Relaxed point defects in La12Sn5S28 (P1)

Each is one defect in a periodic cell, named by the atoms that it adds and removes. Nearby atoms may have rearranged, and its site needn't be the most stable one. Unless it was free, the lattice is the bulk crystal's, which may come from another functional.

One S vacancy (La24S55Sn10, charge +2), relaxed in r2SCAN+rVV10:
89
Lattice="-5.1417 -10.769 0.0544 -5.1428 3.9712 10.021 -10.2839 6.7956 -10.0775" pbc="T T T"
S -12.52 1.453 -9.444
La -12.315 -1.057 -7.752
S -10.97 4.32 -7.552
S -14.565 -3.067 -7.353
Sn -12.78 -4.673 -7.22
Sn -12.713 2.472 -7.098
S -14.461 0.593 -6.66
S -10.637 1.04 -6.46
S -7.573 4.819 -5.3
S -12.448 -1.995 -4.82
La -10.146 3.428 -4.761
S -13.035 3.547 -4.737
S -11.007 6.423 -4.625
La -15.22 -1.523 -4.512
S -9.604 -3.964 -4.333
S -7.886 1.579 -4.295
La -9.898 -0.92 -4.163
Sn -12.772 6.992 -3.07
Sn -7.583 -3.755 -3.016
La -12.304 -4.108 -2.856
S -14.998 0.799 -2.85
S -4.669 0.81 -2.893
S -7.356 -1.392 -2.726
S -17.637 -1.428 -2.637
S -10.841 1.244 -2.631
S -15.873 4.163 -2.546
S -10.698 -6.607 -2.402
Sn -7.523 2.794 -2.21
S -9.202 4.53 -2.236
La -13.181 2.672 -1.907
S -4.392 -2.892 -1.702
La -8.001 -8.196 -1.588
S -14.602 -2.846 -1.642
S -10.583 -2.442 -1.391
S -7.604 -5.226 -1.172
S -12.731 5.577 -1.154
La -15.733 -0.587 -0.424
La -5.331 -0.588 -0.434
S -7.548 1.458 -0.284
S -17.921 1.422 -0.249
La -10.119 0.024 -0.106
La -15.409 10.741 -0.087
La -10.119 5.897 0.215
La -5.099 -4.882 0.331
S -10.978 3.085 0.29
S -5.807 -7.718 0.465
S -2.734 0.279 0.464
La -14.976 6.436 0.545
S -12.977 0.257 0.579
S -14.815 3.393 0.57
S -12.48 -5.33 0.655
La -9.695 -4.322 0.71
S -7.848 -1.883 0.708
S -9.616 -7.333 0.76
S -12.926 8.682 0.779
Sn -12.865 2.512 1.599
Sn -7.567 -7.219 2.015
S -4.376 -2.809 2.31
La -7.146 2.928 2.281
S -7.324 -4.841 2.384
S -14.747 -2.868 2.364
S -15.85 0.471 2.383
S -5.567 0.497 2.373
S -11.019 -2.511 2.576
S -9.425 0.951 2.632
Sn -7.639 -0.668 2.768
Sn -12.745 -4.357 3.014
La -2.814 -0.515 3.275
S -9.457 4.597 3.302
La -13.126 -0.667 3.442
S -10.737 -5.797 3.719
S -12.742 2.358 3.933
S -7.576 -8.414 4.047
S -7.612 -1.941 4.748
La -5.524 -4.031 4.806
La -10.539 6.777 4.952
S -7.312 1.998 5.194
La -10.121 -3.396 5.336
S -12.991 -3.252 5.405
S -10.986 -0.381 5.432
La -10.071 2.459 5.459
S -4.458 0.016 5.64
S -7.9 -5.248 5.841
La -4.738 3.05 5.905
La -7.24 -0.152 7.123
S -10.828 -5.581 7.522
Sn -7.532 -4.024 7.897
S -9.209 -2.29 7.852
S -5.447 1.453 8.618

One S vacancy (La24S55Sn10, charge -2), relaxed in r2SCAN+rVV10:
89
Lattice="-5.1417 -10.769 0.0544 -5.1428 3.9712 10.021 -10.2839 6.7956 -10.0775" pbc="T T T"
La -10.282 6.766 -10.043
S -12.448 1.435 -9.583
La -12.266 -0.967 -7.722
S -10.836 4.538 -7.604
S -14.487 -2.988 -7.359
Sn -12.773 -4.674 -7.239
Sn -12.702 2.529 -7.124
S -14.646 0.431 -6.689
S -10.428 0.873 -6.289
S -7.636 4.776 -5.311
S -12.478 -2.067 -4.777
La -10.266 3.442 -4.737
S -11.003 6.431 -4.708
La -15.246 -1.524 -4.579
S -9.605 -4.016 -4.444
S -13.055 3.686 -4.43
La -9.951 -1.035 -4.186
Sn -7.652 -3.794 -3.063
Sn -12.747 6.943 -3.125
S -14.931 0.778 -2.891
S -4.808 0.778 -2.931
La -12.351 -4.228 -2.82
S -17.613 -1.466 -2.684
S -7.38 -1.426 -2.701
S -10.698 1.235 -2.648
Sn -7.627 2.56 -2.561
S -15.865 4.091 -2.559
S -10.734 -6.653 -2.419
S -9.229 4.49 -2.233
S -4.378 -2.887 -1.697
La -13.136 2.618 -1.734
La -8.111 -8.206 -1.635
S -14.633 -2.896 -1.64
S -10.571 -2.517 -1.41
S -7.571 -5.223 -1.184
S -12.764 5.584 -1.187
La -15.619 -0.563 -0.449
La -5.44 -0.618 -0.385
S -7.585 1.515 -0.357
S -17.894 1.447 -0.243
La -10.167 0.03 -0.097
La -10.221 5.889 0.27
S -5.883 -7.736 0.396
La -5.029 -4.908 0.356
S -12.97 0.246 0.437
S -2.8 0.257 0.421
S -10.969 3.061 0.384
S -14.75 3.423 0.648
S -9.627 -7.336 0.75
S -12.511 -5.304 0.676
La -9.721 -4.355 0.671
S -7.936 -1.867 0.736
La -14.844 6.47 0.72
S -12.909 8.863 0.657
Sn -12.734 3.55 1.95
Sn -7.568 -7.201 2.011
S -4.57 -2.701 2.231
La -7.19 2.939 2.203
S -7.339 -4.828 2.355
S -14.68 -2.827 2.399
S -15.845 0.5 2.385
S -5.612 0.547 2.38
S -12.43 5.905 2.384
S -10.983 -2.521 2.585
S -9.438 0.938 2.66
Sn -7.647 -0.677 2.806
Sn -12.729 -4.347 3.03
La -2.868 -0.57 3.229
La -13.073 -0.518 3.214
S -9.339 4.548 3.397
S -10.72 -5.823 3.708
S -7.648 -8.458 4.002
S -12.684 2.354 3.987
La -5.428 -4.057 4.811
S -7.594 -1.956 4.782
La -10.613 6.74 4.895
S -7.293 1.939 5.247
La -10.149 -3.426 5.336
S -13.033 -3.331 5.422
S -11.035 -0.411 5.404
La -10.035 2.372 5.513
S -4.472 0.037 5.631
S -7.89 -5.241 5.838
La -4.74 3.039 5.935
La -7.164 -0.184 7.245
S -10.867 -5.585 7.524
S -9.249 -2.294 7.821
Sn -7.553 -4.013 7.904
S -5.385 1.488 8.635

One S vacancy (La24S55Sn10, charge +1, atomic moments summing to 0.7 μB), loosely relaxed in r2SCAN+rVV10:
89
Lattice="-5.1417 -10.769 0.0544 -5.1428 3.9712 10.021 -10.2839 6.7956 -10.0775" pbc="T T T"
S -12.495 1.426 -9.553
La -12.305 -1.017 -7.752
S -10.891 4.424 -7.598
S -14.521 -3.039 -7.356
Sn -12.764 -4.672 -7.23
Sn -12.718 2.504 -7.149
S -14.551 0.526 -6.681
S -10.487 1 -6.505
S -7.569 4.824 -5.303
S -12.442 -1.962 -4.808
La -10.161 3.425 -4.812
S -13.041 3.65 -4.67
La -15.229 -1.488 -4.556
S -10.985 6.447 -4.635
S -9.609 -3.956 -4.332
S -7.881 1.595 -4.284
La -9.871 -0.894 -4.222
Sn -12.751 6.993 -3.076
Sn -7.595 -3.751 -3.004
La -12.321 -4.089 -2.87
S -14.972 0.803 -2.856
S -4.673 0.798 -2.873
S -7.365 -1.389 -2.719
S -10.841 1.237 -2.655
S -17.621 -1.425 -2.642
S -15.88 4.14 -2.579
S -10.71 -6.592 -2.386
S -9.225 4.54 -2.251
Sn -7.542 2.814 -2.202
La -13.165 2.715 -1.947
S -4.397 -2.903 -1.704
La -8.003 -8.209 -1.574
S -14.596 -2.845 -1.611
S -10.595 -2.463 -1.37
S -7.601 -5.228 -1.164
S -12.737 5.599 -1.143
La -15.718 -0.558 -0.436
La -5.335 -0.621 -0.394
S -7.541 1.466 -0.281
S -17.93 1.423 -0.246
La -10.114 0.032 -0.133
La -15.417 10.711 -0.042
La -10.137 5.911 0.22
La -5.078 -4.9 0.34
S -10.982 3.082 0.279
S -5.826 -7.732 0.461
S -2.746 0.272 0.471
S -14.812 3.358 0.524
S -12.957 0.214 0.6
La -14.972 6.428 0.588
S -12.501 -5.343 0.676
La -9.715 -4.342 0.698
S -7.892 -1.869 0.714
S -9.622 -7.338 0.769
S -12.863 8.667 0.779
Sn -12.872 2.485 1.577
Sn -7.569 -7.213 2.024
S -4.478 -2.74 2.249
La -7.165 2.925 2.298
S -7.343 -4.833 2.375
S -14.747 -2.88 2.397
S -15.838 0.486 2.388
S -5.582 0.523 2.391
S -11.026 -2.539 2.594
S -9.436 0.949 2.634
Sn -7.643 -0.665 2.777
Sn -12.755 -4.372 3.038
La -2.834 -0.548 3.285
S -9.47 4.587 3.329
La -13.123 -0.674 3.45
S -10.747 -5.817 3.738
S -12.716 2.341 3.916
S -7.607 -8.435 4.037
La -5.501 -4.029 4.775
S -7.611 -1.939 4.754
La -10.538 6.776 4.98
S -7.318 1.984 5.221
La -10.117 -3.414 5.338
S -12.989 -3.261 5.437
S -10.998 -0.39 5.444
La -10.069 2.443 5.478
S -4.457 0.033 5.659
S -7.888 -5.257 5.827
La -4.738 3.042 5.926
La -7.225 -0.172 7.166
S -10.824 -5.596 7.544
S -9.227 -2.31 7.837
Sn -7.535 -4.037 7.89
S -5.43 1.448 8.633

One La vacancy (La23S56Sn10, charge -3), loosely relaxed in r2SCAN+rVV10:
89
Lattice="-5.1417 -10.769 0.0544 -5.1428 3.9712 10.021 -10.2839 6.7956 -10.0775" pbc="T T T"
La -10.294 6.726 -10.037
S -12.478 1.521 -9.449
La -12.274 -0.987 -7.785
S -11.007 4.446 -7.705
S -14.507 -3.007 -7.36
Sn -12.756 -4.674 -7.19
Sn -12.563 2.554 -7.007
S -14.48 0.601 -6.714
S -10.653 1.022 -6.512
S -7.636 4.819 -5.303
S -12.431 -1.961 -4.802
S -13.026 3.591 -4.797
S -10.992 6.511 -4.721
La -15.205 -1.508 -4.563
S -9.613 -3.953 -4.413
S -7.896 1.451 -4.269
La -9.854 -0.857 -4.204
Sn -12.69 7.023 -3.14
Sn -7.662 -3.806 -3.027
La -12.366 -4.196 -2.91
S -14.933 0.836 -2.891
S -4.639 0.705 -2.846
S -7.368 -1.463 -2.673
S -17.615 -1.39 -2.667
S -15.833 4.14 -2.576
S -10.805 1.041 -2.468
S -10.815 -6.725 -2.448
Sn -7.783 2.776 -2.286
S -9.311 4.586 -2.256
La -12.996 2.633 -1.865
S -4.378 -2.92 -1.676
S -14.624 -2.848 -1.675
La -8.082 -8.229 -1.618
S -10.545 -2.627 -1.372
S -12.769 5.591 -1.254
S -7.588 -5.264 -1.167
La -5.38 -0.619 -0.41
La -15.617 -0.529 -0.442
S -17.91 1.44 -0.279
S -7.61 1.454 -0.296
La -10.232 -0.101 -0.028
La -10.216 5.877 0.218
S -10.924 3.027 0.339
S -5.849 -7.736 0.445
La -5.036 -4.915 0.38
S -12.992 0.222 0.498
S -2.789 0.301 0.459
S -14.713 3.382 0.539
S -12.516 -5.336 0.721
La -9.729 -4.37 0.716
La -14.825 6.441 0.733
S -12.941 8.887 0.682
S -9.653 -7.346 0.753
S -7.869 -1.916 0.761
Sn -12.709 3.495 1.859
Sn -7.595 -7.222 2
S -4.409 -2.802 2.272
La -7.191 2.922 2.272
S -12.419 5.855 2.274
S -7.329 -4.851 2.367
S -14.691 -2.851 2.357
S -15.844 0.518 2.362
S -5.591 0.506 2.386
S -10.98 -2.516 2.6
S -9.439 0.929 2.687
Sn -7.647 -0.676 2.804
Sn -12.753 -4.354 3.051
La -13.122 -0.558 3.256
La -2.818 -0.572 3.299
S -9.353 4.526 3.408
S -10.718 -5.815 3.745
S -12.713 2.315 3.91
S -7.618 -8.416 4.02
La -5.456 -4.025 4.782
S -7.616 -1.942 4.786
La -10.738 6.717 4.832
S -7.312 1.957 5.246
La -10.177 -3.397 5.372
S -13.063 -3.323 5.411
S -11.043 -0.408 5.427
La -10.094 2.419 5.511
S -4.451 0.047 5.65
S -7.91 -5.222 5.82
La -4.737 3.046 5.949
La -7.163 -0.156 7.218
S -10.848 -5.573 7.542
Sn -7.494 -4.015 7.875
S -9.192 -2.293 7.858
S -5.383 1.494 8.599

One La vacancy (La23S56Sn10, charge -2, atomic moments summing to 0.7 μB), relaxed in r2SCAN+rVV10:
89
Lattice="-5.1417 -10.769 0.0544 -5.1428 3.9712 10.021 -10.2839 6.7956 -10.0775" pbc="T T T"
La -10.297 6.745 -10.05
S -12.456 1.514 -9.417
La -12.247 -1.01 -7.78
S -10.995 4.471 -7.727
S -14.505 -3.012 -7.365
Sn -12.764 -4.687 -7.191
Sn -12.523 2.567 -6.994
S -14.442 0.612 -6.715
S -10.627 1 -6.46
S -7.693 4.781 -5.303
S -12.441 -1.967 -4.814
S -13.028 3.594 -4.793
S -10.993 6.504 -4.716
La -15.223 -1.508 -4.573
S -9.629 -3.993 -4.44
La -9.881 -0.922 -4.181
S -7.747 1.38 -4.126
Sn -12.689 7.026 -3.136
Sn -7.686 -3.847 -3.044
La -12.389 -4.174 -2.92
S -14.923 0.835 -2.91
S -4.844 0.761 -2.902
S -7.361 -1.504 -2.672
S -17.611 -1.386 -2.668
S -15.828 4.139 -2.57
S -10.741 1.073 -2.5
S -10.804 -6.687 -2.442
S -9.331 4.582 -2.297
Sn -7.749 2.846 -2.178
La -12.991 2.632 -1.874
S -4.37 -2.91 -1.69
S -14.627 -2.846 -1.678
La -8.109 -8.229 -1.61
S -10.55 -2.609 -1.398
S -12.766 5.588 -1.253
S -7.581 -5.282 -1.169
La -15.621 -0.519 -0.455
La -5.41 -0.663 -0.374
S -17.912 1.441 -0.274
S -7.603 1.445 -0.265
La -10.237 -0.089 -0.037
La -10.218 5.888 0.216
S -10.919 3.034 0.34
S -5.875 -7.746 0.437
La -5.018 -4.932 0.386
S -2.818 0.281 0.398
S -12.987 0.236 0.467
S -14.707 3.389 0.549
S -12.515 -5.347 0.705
La -9.728 -4.37 0.701
La -14.812 6.452 0.739
S -12.945 8.887 0.677
S -9.661 -7.347 0.756
S -7.894 -1.905 0.769
Sn -12.703 3.504 1.863
Sn -7.605 -7.214 2.005
S -14.666 -2.834 2.328
S -4.401 -2.802 2.265
La -7.192 2.924 2.289
S -12.411 5.865 2.292
S -7.323 -4.847 2.359
S -15.839 0.493 2.368
S -5.602 0.498 2.395
S -10.982 -2.523 2.594
S -9.454 0.934 2.692
Sn -7.664 -0.673 2.822
Sn -12.74 -4.355 3.04
La -13.107 -0.541 3.228
La -2.816 -0.579 3.3
S -9.359 4.541 3.406
S -10.717 -5.812 3.738
S -12.722 2.334 3.925
S -7.627 -8.425 4.014
La -5.457 -4.021 4.787
S -7.62 -1.942 4.798
La -10.689 6.812 4.767
S -7.32 1.977 5.26
La -10.172 -3.403 5.38
S -13.061 -3.33 5.416
S -11.055 -0.426 5.419
La -10.096 2.366 5.482
S -4.447 0.047 5.648
S -7.911 -5.225 5.825
La -4.73 3.048 5.954
La -7.146 -0.155 7.223
S -10.893 -5.568 7.527
Sn -7.484 -4.019 7.88
S -9.177 -2.29 7.869
S -5.375 1.505 8.603

One Sn vacancy (La24S56Sn9, charge -4), relaxed in r2SCAN+rVV10:
89
Lattice="-5.1417 -10.769 0.0544 -5.1428 3.9712 10.021 -10.2839 6.7956 -10.0775" pbc="T T T"
S -12.533 1.448 -9.378
La -12.321 -1.052 -7.726
S -11.011 4.261 -7.495
S -14.574 -3.033 -7.333
Sn -12.773 -4.653 -7.208
Sn -12.745 2.44 -7.027
S -14.494 0.556 -6.599
S -10.729 0.969 -6.348
S -7.59 4.841 -5.289
S -12.43 -2.03 -4.74
La -10.133 3.367 -4.744
S -11.055 6.378 -4.666
S -13.041 3.448 -4.648
La -15.178 -1.6 -4.45
S -9.596 -3.953 -4.378
S -7.864 1.546 -4.292
La -9.852 -0.961 -4.058
Sn -7.578 -3.832 -3.076
Sn -12.793 6.952 -3.078
S -4.626 0.768 -2.895
S -15.029 0.742 -2.831
La -12.269 -4.21 -2.702
S -17.649 -1.467 -2.665
S -7.294 -1.467 -2.695
S -10.696 -6.715 -2.584
S -10.834 1.188 -2.54
S -15.901 4.139 -2.499
S -9.255 4.457 -2.274
Sn -7.528 2.76 -2.22
La -8 -8.09 -1.777
S -14.646 -2.938 -1.701
La -13.193 2.504 -1.659
S -4.35 -2.891 -1.603
S -10.51 -2.471 -1.381
S -12.687 5.511 -1.21
S -7.66 -5.152 -1.118
La -5.334 -0.515 -0.443
La -15.661 -0.73 -0.311
S -17.879 1.445 -0.267
S -7.604 1.459 -0.264
La -10.259 -0.066 0.102
La -5.114 -4.871 0.323
S -5.834 -7.713 0.414
S -12.417 -5.379 0.37
S -13.062 0.224 0.45
S -11.015 3.006 0.354
La -10.041 5.833 0.413
S -2.703 0.223 0.495
S -9.597 -7.367 0.649
La -14.86 6.387 0.635
S -7.719 -1.888 0.726
S -14.767 3.406 0.705
S -13.139 8.921 0.689
La -9.84 -4.306 0.861
Sn -7.61 -7.227 1.973
Sn -12.694 3.541 1.973
S -14.955 -2.664 2.165
La -7.157 3.182 2.249
S -12.51 5.918 2.295
S -7.289 -4.867 2.374
S -4.408 -2.841 2.383
S -15.886 0.558 2.416
S -5.548 0.58 2.388
S -10.768 -2.198 2.466
S -9.297 1.06 2.66
Sn -7.604 -0.636 2.772
La -13.138 -0.784 3.248
La -2.837 -0.531 3.252
S -9.526 4.448 3.277
S -10.502 -5.884 3.66
S -12.817 2.225 3.919
S -7.509 -8.445 4
La -10.475 6.729 4.627
S -7.603 -1.934 4.751
La -5.528 -4.057 4.883
La -10.272 -3.417 5.102
S -7.317 2.032 5.287
S -10.962 -0.347 5.379
La -10.112 2.51 5.366
S -13.024 -3.146 5.482
S -4.474 0.006 5.616
S -7.938 -5.206 5.843
La -4.715 3.08 5.78
La -7.239 -0.126 7.142
S -10.84 -5.623 7.485
S -9.292 -2.267 7.779
Sn -7.618 -3.98 7.894
S -5.427 1.416 8.647
La -10.251 -6.796 10.002

One Sn vacancy (La24S56Sn9, charge -3, atomic moments summing to 0.7 μB), relaxed in r2SCAN+rVV10:
89
Lattice="-5.1417 -10.769 0.0544 -5.1428 3.9712 10.021 -10.2839 6.7956 -10.0775" pbc="T T T"
S -12.534 1.446 -9.373
La -12.329 -1.054 -7.724
S -11.011 4.254 -7.489
S -14.585 -3.04 -7.33
Sn -12.788 -4.659 -7.207
Sn -12.747 2.435 -7.019
S -14.494 0.55 -6.593
S -10.728 0.963 -6.342
S -7.593 4.841 -5.282
S -12.416 -2.042 -4.735
La -10.142 3.371 -4.742
S -11.054 6.375 -4.657
S -13.043 3.444 -4.637
La -15.177 -1.602 -4.451
S -9.591 -3.98 -4.36
S -7.869 1.548 -4.29
La -9.853 -0.952 -4.055
Sn -7.562 -3.813 -3.072
Sn -12.804 6.943 -3.079
S -4.629 0.787 -2.92
S -15.037 0.739 -2.831
La -12.267 -4.214 -2.701
S -17.646 -1.476 -2.663
S -7.291 -1.451 -2.701
S -10.685 -6.725 -2.564
S -10.831 1.196 -2.531
S -15.908 4.142 -2.496
S -9.245 4.457 -2.258
Sn -7.528 2.752 -2.217
La -7.994 -8.096 -1.755
S -14.632 -2.937 -1.696
La -13.21 2.504 -1.663
S -4.352 -2.88 -1.615
S -10.498 -2.466 -1.39
S -12.689 5.505 -1.207
S -7.652 -5.152 -1.126
La -5.337 -0.511 -0.45
La -15.677 -0.728 -0.313
S -17.887 1.442 -0.262
S -7.603 1.463 -0.256
La -10.259 -0.061 0.105
La -5.106 -4.865 0.324
S -5.822 -7.709 0.41
S -12.396 -5.358 0.365
S -13.066 0.218 0.447
S -11.015 2.994 0.368
La -10.058 5.818 0.411
S -2.708 0.23 0.484
La -14.866 6.385 0.632
S -9.589 -7.367 0.658
S -7.729 -1.873 0.735
S -14.784 3.393 0.698
S -13.146 8.915 0.691
La -9.798 -4.308 0.864
Sn -7.59 -7.228 1.974
Sn -12.719 3.531 1.966
S -14.95 -2.674 2.153
La -7.124 3.172 2.246
S -12.508 5.906 2.293
S -7.279 -4.866 2.376
S -4.404 -2.84 2.387
S -10.787 -2.189 2.442
S -15.892 0.544 2.421
S -5.536 0.587 2.385
S -9.302 1.061 2.672
Sn -7.587 -0.621 2.781
La -13.16 -0.773 3.248
La -2.823 -0.532 3.252
S -9.496 4.463 3.261
S -10.503 -5.862 3.651
S -12.812 2.227 3.923
S -7.507 -8.442 4.003
La -10.51 6.728 4.615
S -7.614 -1.937 4.745
La -5.526 -4.06 4.888
La -10.262 -3.412 5.115
S -7.314 2.044 5.265
S -10.967 -0.359 5.369
La -10.108 2.494 5.369
S -13.045 -3.143 5.46
S -4.478 0.004 5.606
S -7.947 -5.2 5.848
La -4.706 3.079 5.779
La -7.235 -0.121 7.131
S -10.853 -5.612 7.464
S -9.293 -2.261 7.778
Sn -7.622 -3.978 7.903
S -5.43 1.416 8.645
La -10.253 -6.796 9.996

One interstitial S atom (La24S57Sn10, charge -2), loosely relaxed in r2SCAN+rVV10:
91
Lattice="-5.1417 -10.769 0.0544 -5.1428 3.9712 10.021 -10.2839 6.7956 -10.0775" pbc="T T T"
S -12.419 1.432 -9.617
La -12.207 -0.987 -7.774
S -10.756 4.557 -7.641
S -14.418 -2.99 -7.397
Sn -12.707 -4.689 -7.288
Sn -12.687 2.536 -7.193
S -14.606 0.48 -6.804
S -10.502 0.935 -6.396
S -7.591 4.858 -5.323
S -12.43 -1.918 -4.791
La -15.269 -1.48 -4.762
La -10.203 3.431 -4.813
S -11.05 6.45 -4.743
S -13.027 3.683 -4.464
S -9.594 -3.966 -4.446
La -9.813 -0.886 -4.194
S -7.935 1.603 -4.196
Sn -12.839 6.928 -3.171
Sn -7.656 -3.811 -3.022
S -14.873 0.731 -2.958
La -12.263 -4.063 -2.915
S -17.653 -1.465 -2.764
S -4.751 0.747 -2.801
S -7.323 -1.464 -2.664
S -10.825 1.208 -2.583
S -15.847 4.058 -2.578
S -10.718 -6.608 -2.421
S -9.193 4.577 -2.251
S -14.993 -3.044 -2.112
Sn -7.556 2.82 -2.138
La -13.138 2.647 -1.751
S -4.362 -2.95 -1.675
La -8.036 -8.274 -1.614
S -10.361 -2.56 -1.428
S -7.575 -5.282 -1.172
S -12.741 5.587 -1.22
S -13.559 -2.653 -0.694
La -15.572 -0.562 -0.545
La -5.383 -0.702 -0.335
S -17.839 1.41 -0.274
S -7.587 1.439 -0.236
La -10.22 0.013 -0.072
La -15.377 10.688 -0.021
La -10.202 5.979 0.264
S -5.863 -7.788 0.411
La -5.024 -4.97 0.363
S -2.75 0.21 0.442
S -10.895 3.113 0.361
S -12.963 0.392 0.53
S -14.718 3.435 0.641
S -12.808 8.824 0.611
S -9.646 -7.386 0.74
La -9.717 -4.399 0.694
La -14.805 6.449 0.708
S -12.517 -5.456 0.817
S -7.966 -1.872 0.753
Sn -12.675 3.532 1.917
Sn -7.589 -7.238 1.977
S -4.642 -2.687 2.157
S -7.347 -4.869 2.349
S -15.793 0.483 2.324
La -7.207 2.885 2.35
S -12.39 5.9 2.319
S -5.609 0.522 2.409
S -14.675 -2.867 2.522
S -11.019 -2.576 2.586
S -9.465 0.901 2.696
Sn -7.655 -0.698 2.818
Sn -12.742 -4.407 3.122
La -2.877 -0.635 3.215
La -13.056 -0.52 3.244
S -9.359 4.492 3.503
S -10.702 -5.864 3.77
S -7.679 -8.5 3.958
S -12.655 2.343 3.961
La -5.394 -4.028 4.775
S -7.592 -1.976 4.792
La -10.642 6.695 4.887
La -10.14 -3.438 5.343
S -7.318 1.913 5.289
S -11.041 -0.428 5.434
S -13.011 -3.38 5.502
S -4.532 -0.001 5.578
La -10.058 2.381 5.574
S -7.851 -5.256 5.794
La -4.757 3.018 5.924
La -7.163 -0.225 7.268
S -10.796 -5.613 7.547
S -9.23 -2.342 7.831
Sn -7.53 -4.058 7.87
S -5.354 1.449 8.619

One interstitial La atom (La25S56Sn10, charge +3), loosely relaxed in r2SCAN+rVV10:
91
Lattice="-5.1417 -10.769 0.0544 -5.1428 3.9712 10.021 -10.2839 6.7956 -10.0775" pbc="T T T"
S -12.439 1.488 -9.485
La -12.192 -1.025 -7.745
S -10.961 4.368 -7.569
S -14.478 -2.994 -7.3
Sn -12.706 -4.64 -7.21
Sn -12.696 2.497 -7.136
S -14.438 0.583 -6.773
S -10.663 1.072 -6.43
S -7.596 4.866 -5.289
S -12.388 -1.971 -4.807
La -10.142 3.429 -4.757
S -13.043 3.532 -4.792
S -11 6.395 -4.694
La -15.151 -1.568 -4.523
S -9.601 -3.971 -4.427
S -7.872 1.552 -4.254
La -9.859 -0.907 -4.106
Sn -7.647 -3.791 -3.069
Sn -12.706 6.962 -3.096
S -14.984 0.768 -2.926
La -12.289 -4.108 -2.842
S -4.661 0.739 -2.847
S -17.617 -1.451 -2.673
S -7.304 -1.447 -2.687
S -10.808 1.257 -2.598
S -15.814 4.034 -2.572
S -10.701 -6.651 -2.476
Sn -7.553 2.791 -2.204
S -9.19 4.542 -2.25
La -8.078 -7.975 -1.656
S -14.645 -2.911 -1.732
S -4.321 -2.908 -1.656
La -13.165 2.543 -1.725
S -10.486 -2.496 -1.417
S -12.76 5.516 -1.239
S -7.548 -5.15 -1.14
La -15.598 -0.616 -0.445
La -5.582 -0.627 -0.285
S -17.804 1.44 -0.253
S -7.629 1.461 -0.262
La -10.274 0.002 -0.056
La -20.327 0.03 0.136
La -10.221 5.874 0.251
S -5.858 -7.779 0.387
La -5.017 -4.991 0.389
S -2.739 0.2 0.429
S -13.019 0.278 0.427
S -10.941 3.042 0.352
S -12.496 -5.311 0.638
S -14.75 3.417 0.646
S -9.631 -7.378 0.724
La -9.719 -4.347 0.709
La -14.801 6.399 0.73
S -12.964 8.874 0.697
S -7.943 -1.873 0.796
Sn -12.7 3.531 1.89
Sn -7.579 -7.239 1.974
La -7.179 2.977 2.229
S -14.681 -2.81 2.294
S -4.429 -2.811 2.258
S -12.426 5.895 2.317
S -7.31 -4.882 2.356
S -15.8 0.491 2.356
S -5.601 0.533 2.438
S -10.979 -2.48 2.546
S -9.446 0.988 2.675
Sn -7.68 -0.633 2.836
Sn -12.728 -4.304 2.969
La -13.104 -0.545 3.232
La -2.845 -0.618 3.308
S -9.339 4.567 3.345
S -10.698 -5.792 3.667
S -12.819 2.327 3.916
S -7.486 -8.503 3.956
S -7.599 -2.005 4.743
La -10.65 6.77 4.743
La -5.484 -4.116 4.782
La -10.162 -3.389 5.282
S -7.319 1.974 5.297
La -10.25 2.402 5.312
S -13.034 -3.294 5.365
S -11.006 -0.395 5.415
S -4.445 0.021 5.651
La -4.523 3.018 5.735
S -7.932 -5.256 5.799
La -7.109 -0.42 7.149
S -10.851 -5.64 7.506
S -9.215 -2.355 7.838
Sn -7.516 -4.078 7.863
La -7.607 3.095 7.882
S -5.43 1.49 8.626

One interstitial Sn atom (La24S56Sn11, charge +4), relaxed in r2SCAN+rVV10:
91
Lattice="-5.1417 -10.769 0.0544 -5.1428 3.9712 10.021 -10.2839 6.7956 -10.0775" pbc="T T T"
S -12.501 1.505 -9.483
La -12.341 -0.961 -7.872
S -10.985 4.339 -7.576
S -14.527 -2.96 -7.305
Sn -12.788 -4.611 -7.195
Sn -12.736 2.496 -7.133
S -14.478 0.609 -6.688
S -10.716 1.01 -6.432
S -7.582 4.821 -5.314
La -10.157 3.456 -4.877
La -15.388 -1.569 -4.665
S -13.029 3.497 -4.739
S -11.002 6.403 -4.659
S -12.504 -1.907 -4.491
S -9.611 -3.975 -4.316
La -9.712 -0.992 -4.252
S -8.026 1.544 -4.231
Sn -12.804 6.954 -3.132
Sn -7.555 -3.817 -3.02
S -4.727 0.76 -2.942
La -12.291 -4.366 -2.825
S -14.75 0.589 -2.773
S -17.583 -1.477 -2.662
S -7.363 -1.46 -2.658
S -15.821 4.046 -2.559
S -10.712 -6.738 -2.493
S -11.022 0.957 -2.542
Sn -7.559 2.733 -2.184
S -9.303 4.416 -2.238
Sn -12.756 -0.907 -2.09
La -8.04 -8.249 -1.664
S -4.384 -2.929 -1.749
S -14.481 -2.798 -1.709
La -13.191 2.757 -1.7
S -10.716 -2.356 -1.438
S -7.661 -5.261 -1.166
S -12.673 5.606 -1.195
La -5.338 -0.629 -0.45
La -15.828 -0.645 -0.283
S -17.894 1.429 -0.283
S -7.57 1.421 -0.246
La -10.112 0.011 0.138
La -5.103 -4.907 0.294
S -13.054 0.12 0.272
S -5.797 -7.741 0.407
S -2.746 0.275 0.419
S -11.03 2.961 0.374
La -10.17 5.731 0.376
S -12.456 -5.312 0.582
La -14.857 6.414 0.641
S -9.612 -7.366 0.718
S -7.871 -1.915 0.734
S -14.778 3.369 0.654
S -13.066 8.891 0.743
La -9.675 -4.395 0.834
Sn -7.552 -7.26 1.955
Sn -12.759 3.526 1.953
S -4.403 -2.8 2.249
S -14.747 -2.821 2.251
La -7.066 2.917 2.28
S -12.47 5.878 2.322
S -7.294 -4.887 2.376
S -5.548 0.46 2.352
S -11 -2.433 2.504
S -15.872 0.58 2.483
S -9.368 0.964 2.729
Sn -7.608 -0.69 2.796
Sn -12.722 -4.317 2.951
La -2.837 -0.542 3.229
S -9.318 4.55 3.234
La -13.172 -0.661 3.368
S -10.672 -5.728 3.627
S -12.661 2.23 3.912
S -7.672 -8.453 3.984
La -5.516 -3.946 4.737
S -7.629 -1.937 4.785
La -10.678 6.615 4.763
S -7.25 1.996 5.218
La -10.15 -3.403 5.327
S -13.076 -3.27 5.277
S -11.02 -0.436 5.39
La -10.016 2.369 5.507
S -4.475 -0.02 5.593
S -7.808 -5.296 5.82
La -4.718 3.043 5.929
La -7.143 -0.149 7.186
S -10.797 -5.542 7.479
S -9.186 -2.273 7.818
Sn -7.558 -4.029 7.857
S -5.337 1.474 8.604
La -10.274 -6.8 10.043
